Relaxed structures from a DFT study of a single Pd adatom at an A step (with a square microfacet) of Pd(111)

They can include metastable forms and reference structures, such as a clean host or a free molecule. Learned potentials proposed many of the starting structures, and made any amorphous part.

A clean slab (Pd80, net moment 34.6 μB), relaxed in r2SCAN+rVV10 with the first 40 atoms held:
80
Lattice="11.0037 0 0 0 11.3424 0 0 0 24.5" pbc="T T F"
Pd 0 1.334 2
Pd 2.751 1.334 2
Pd 5.502 1.334 2
Pd 8.253 1.334 2
Pd 1.375 10.342 2.472
Pd 4.126 10.342 2.472
Pd 6.877 10.342 2.472
Pd 9.628 10.342 2.472
Pd 0 8.006 2.944
Pd 2.751 8.006 2.944
Pd 5.502 8.006 2.944
Pd 8.253 8.006 2.944
Pd 1.375 5.671 3.415
Pd 4.126 5.671 3.415
Pd 6.877 5.671 3.415
Pd 9.628 5.671 3.415
Pd 0 3.336 3.887
Pd 2.751 3.336 3.887
Pd 5.502 3.336 3.887
Pd 8.253 3.336 3.887
Pd 1.375 1.001 4.359
Pd 4.126 1.001 4.359
Pd 6.877 1.001 4.359
Pd 9.628 1.001 4.359
Pd 0 10.008 4.831
Pd 2.751 10.008 4.831
Pd 5.502 10.008 4.831
Pd 8.253 10.008 4.831
Pd 1.375 7.673 5.302
Pd 4.126 7.673 5.302
Pd 6.877 7.673 5.302
Pd 9.628 7.673 5.302
Pd 0 5.338 5.774
Pd 2.751 5.338 5.774
Pd 5.502 5.338 5.774
Pd 8.253 5.338 5.774
Pd 1.375 3.002 6.246
Pd 4.126 3.002 6.246
Pd 6.877 3.002 6.246
Pd 9.628 3.002 6.246
Pd 0 0.654 6.72
Pd 2.751 0.654 6.72
Pd 5.502 0.654 6.72
Pd 8.253 0.654 6.72
Pd 1.375 9.684 7.195
Pd 4.126 9.684 7.195
Pd 6.877 9.684 7.195
Pd 9.628 9.684 7.195
Pd 0 7.351 7.643
Pd 2.751 7.351 7.643
Pd 5.502 7.351 7.643
Pd 8.253 7.351 7.643
Pd 1.375 5.012 8.101
Pd 4.126 5.012 8.101
Pd 6.877 5.012 8.101
Pd 9.628 5.012 8.101
Pd 0 2.654 8.555
Pd 2.751 2.654 8.555
Pd 5.502 2.654 8.555
Pd 8.253 2.654 8.555
Pd 1.375 0.313 9.157
Pd 4.126 0.313 9.157
Pd 6.877 0.313 9.157
Pd 9.628 0.313 9.157
Pd 0 9.342 9.56
Pd 2.751 9.342 9.56
Pd 5.502 9.342 9.56
Pd 8.253 9.342 9.56
Pd 1.375 7.026 10.006
Pd 4.126 7.026 10.006
Pd 6.877 7.026 10.006
Pd 9.628 7.026 10.006
Pd 0 4.728 10.452
Pd 2.751 4.728 10.452
Pd 5.502 4.728 10.452
Pd 8.253 4.728 10.452
Pd 1.375 2.416 10.845
Pd 4.126 2.416 10.845
Pd 6.877 2.416 10.845
Pd 9.628 2.416 10.845

A clean slab (Pd80), relaxed in PBEsol with the first 40 atoms held:
80
Lattice="10.9612 0 0 0 11.2986 0 0 0 24.4054" pbc="T T F"
Pd 0 1.329 1.992
Pd 2.74 1.329 1.992
Pd 5.481 1.329 1.992
Pd 8.221 1.329 1.992
Pd 1.37 10.302 2.462
Pd 4.11 10.302 2.462
Pd 6.851 10.302 2.462
Pd 9.591 10.302 2.462
Pd 0 7.975 2.932
Pd 2.74 7.975 2.932
Pd 5.481 7.975 2.932
Pd 8.221 7.975 2.932
Pd 1.37 5.649 3.402
Pd 4.11 5.649 3.402
Pd 6.851 5.649 3.402
Pd 9.591 5.649 3.402
Pd 0 3.323 3.872
Pd 2.74 3.323 3.872
Pd 5.481 3.323 3.872
Pd 8.221 3.323 3.872
Pd 1.37 0.997 4.342
Pd 4.11 0.997 4.342
Pd 6.851 0.997 4.342
Pd 9.591 0.997 4.342
Pd 0 9.969 4.812
Pd 2.74 9.969 4.812
Pd 5.481 9.969 4.812
Pd 8.221 9.969 4.812
Pd 1.37 7.643 5.282
Pd 4.11 7.643 5.282
Pd 6.851 7.643 5.282
Pd 9.591 7.643 5.282
Pd 0 5.317 5.752
Pd 2.74 5.317 5.752
Pd 5.481 5.317 5.752
Pd 8.221 5.317 5.752
Pd 1.37 2.991 6.222
Pd 4.11 2.991 6.222
Pd 6.851 2.991 6.222
Pd 9.591 2.991 6.222
Pd 0 0.656 6.703
Pd 2.74 0.656 6.703
Pd 5.481 0.656 6.703
Pd 8.221 0.656 6.703
Pd 1.37 9.657 7.175
Pd 4.11 9.657 7.175
Pd 6.851 9.657 7.175
Pd 9.591 9.657 7.175
Pd 0 7.335 7.616
Pd 2.74 7.335 7.616
Pd 5.481 7.335 7.616
Pd 8.221 7.335 7.616
Pd 1.37 5.01 8.07
Pd 4.11 5.01 8.07
Pd 6.851 5.01 8.07
Pd 9.591 5.01 8.07
Pd 0 2.661 8.518
Pd 2.74 2.661 8.518
Pd 5.481 2.661 8.518
Pd 8.221 2.661 8.518
Pd 1.37 0.331 9.132
Pd 4.11 0.331 9.132
Pd 6.851 0.331 9.132
Pd 9.591 0.331 9.132
Pd 0 9.32 9.529
Pd 2.74 9.32 9.529
Pd 5.481 9.32 9.529
Pd 8.221 9.32 9.529
Pd 1.37 7.025 9.973
Pd 4.11 7.025 9.973
Pd 6.851 7.025 9.973
Pd 9.591 7.025 9.973
Pd 0 4.739 10.406
Pd 2.74 4.739 10.406
Pd 5.481 4.739 10.406
Pd 8.221 4.739 10.406
Pd 1.37 2.442 10.794
Pd 4.11 2.442 10.794
Pd 6.851 2.442 10.794
Pd 9.591 2.442 10.794

A clean slab (Pd80, net moment 24.4 μB), relaxed in RPBE with the first 40 atoms held:
80
Lattice="11.2575 0 0 0 11.6039 0 0 0 25.065" pbc="T T F"
Pd 0 1.365 2.046
Pd 2.814 1.365 2.046
Pd 5.629 1.365 2.046
Pd 8.443 1.365 2.046
Pd 1.407 10.58 2.529
Pd 4.222 10.58 2.529
Pd 7.036 10.58 2.529
Pd 9.85 10.58 2.529
Pd 0 8.191 3.012
Pd 2.814 8.191 3.012
Pd 5.629 8.191 3.012
Pd 8.443 8.191 3.012
Pd 1.407 5.802 3.494
Pd 4.222 5.802 3.494
Pd 7.036 5.802 3.494
Pd 9.85 5.802 3.494
Pd 0 3.413 3.977
Pd 2.814 3.413 3.977
Pd 5.629 3.413 3.977
Pd 8.443 3.413 3.977
Pd 1.407 1.024 4.459
Pd 4.222 1.024 4.459
Pd 7.036 1.024 4.459
Pd 9.85 1.024 4.459
Pd 0 10.239 4.942
Pd 2.814 10.239 4.942
Pd 5.629 10.239 4.942
Pd 8.443 10.239 4.942
Pd 1.407 7.85 5.425
Pd 4.222 7.85 5.425
Pd 7.036 7.85 5.425
Pd 9.85 7.85 5.425
Pd 0 5.461 5.907
Pd 2.814 5.461 5.907
Pd 5.629 5.461 5.907
Pd 8.443 5.461 5.907
Pd 1.407 3.072 6.39
Pd 4.222 3.072 6.39
Pd 7.036 3.072 6.39
Pd 9.85 3.072 6.39
Pd 0 0.672 6.875
Pd 2.814 0.672 6.875
Pd 5.629 0.672 6.875
Pd 8.443 0.672 6.875
Pd 1.407 9.912 7.359
Pd 4.222 9.912 7.359
Pd 7.036 9.912 7.359
Pd 9.85 9.912 7.359
Pd 0 7.523 7.818
Pd 2.814 7.523 7.818
Pd 5.629 7.523 7.818
Pd 8.443 7.523 7.818
Pd 1.407 5.132 8.286
Pd 4.222 5.132 8.286
Pd 7.036 5.132 8.286
Pd 9.85 5.132 8.286
Pd 0 2.721 8.752
Pd 2.814 2.721 8.752
Pd 5.629 2.721 8.752
Pd 8.443 2.721 8.752
Pd 1.407 0.328 9.366
Pd 4.222 0.328 9.366
Pd 7.036 0.328 9.366
Pd 9.85 0.328 9.366
Pd 0 9.558 9.774
Pd 2.814 9.558 9.774
Pd 5.629 9.558 9.774
Pd 8.443 9.558 9.774
Pd 1.407 7.194 10.236
Pd 4.222 7.194 10.236
Pd 7.036 7.194 10.236
Pd 9.85 7.194 10.236
Pd 0 4.847 10.688
Pd 2.814 4.847 10.688
Pd 5.629 4.847 10.688
Pd 8.443 4.847 10.688
Pd 1.407 2.486 11.097
Pd 4.222 2.486 11.097
Pd 7.036 2.486 11.097
Pd 9.85 2.486 11.097

A clean slab (Pd80, net moment 24.5 μB), relaxed in RPBE with the first 40 atoms held:
80
Lattice="11.2575 0 0 0 11.6039 0 0 0 25.065" pbc="T T F"
Pd 0 1.365 2.046
Pd 2.814 1.365 2.046
Pd 5.629 1.365 2.046
Pd 8.443 1.365 2.046
Pd 1.407 10.58 2.529
Pd 4.222 10.58 2.529
Pd 7.036 10.58 2.529
Pd 9.85 10.58 2.529
Pd 0 8.191 3.012
Pd 2.814 8.191 3.012
Pd 5.629 8.191 3.012
Pd 8.443 8.191 3.012
Pd 1.407 5.802 3.494
Pd 4.222 5.802 3.494
Pd 7.036 5.802 3.494
Pd 9.85 5.802 3.494
Pd 0 3.413 3.977
Pd 2.814 3.413 3.977
Pd 5.629 3.413 3.977
Pd 8.443 3.413 3.977
Pd 1.407 1.024 4.459
Pd 4.222 1.024 4.459
Pd 7.036 1.024 4.459
Pd 9.85 1.024 4.459
Pd 0 10.239 4.942
Pd 2.814 10.239 4.942
Pd 5.629 10.239 4.942
Pd 8.443 10.239 4.942
Pd 1.407 7.85 5.425
Pd 4.222 7.85 5.425
Pd 7.036 7.85 5.425
Pd 9.85 7.85 5.425
Pd 0 5.461 5.907
Pd 2.814 5.461 5.907
Pd 5.629 5.461 5.907
Pd 8.443 5.461 5.907
Pd 1.407 3.072 6.39
Pd 4.222 3.072 6.39
Pd 7.036 3.072 6.39
Pd 9.85 3.072 6.39
Pd 0 0.672 6.875
Pd 2.814 0.672 6.875
Pd 5.629 0.672 6.875
Pd 8.443 0.672 6.875
Pd 1.407 9.912 7.359
Pd 4.222 9.912 7.359
Pd 7.036 9.912 7.359
Pd 9.85 9.912 7.359
Pd 0 7.523 7.818
Pd 2.814 7.523 7.818
Pd 5.629 7.523 7.818
Pd 8.443 7.523 7.818
Pd 1.407 5.132 8.286
Pd 4.222 5.132 8.286
Pd 7.036 5.132 8.286
Pd 9.85 5.132 8.286
Pd 0 2.721 8.752
Pd 2.814 2.721 8.752
Pd 5.629 2.721 8.752
Pd 8.443 2.721 8.752
Pd 1.407 0.328 9.366
Pd 4.222 0.328 9.366
Pd 7.036 0.328 9.366
Pd 9.85 0.328 9.366
Pd 0 9.558 9.774
Pd 2.814 9.558 9.774
Pd 5.629 9.558 9.774
Pd 8.443 9.558 9.774
Pd 1.407 7.194 10.236
Pd 4.222 7.194 10.236
Pd 7.036 7.194 10.236
Pd 9.85 7.194 10.236
Pd 0 4.847 10.688
Pd 2.814 4.847 10.688
Pd 5.629 4.847 10.688
Pd 8.443 4.847 10.688
Pd 1.407 2.486 11.097
Pd 4.222 2.486 11.097
Pd 7.036 2.486 11.097
Pd 9.85 2.486 11.097
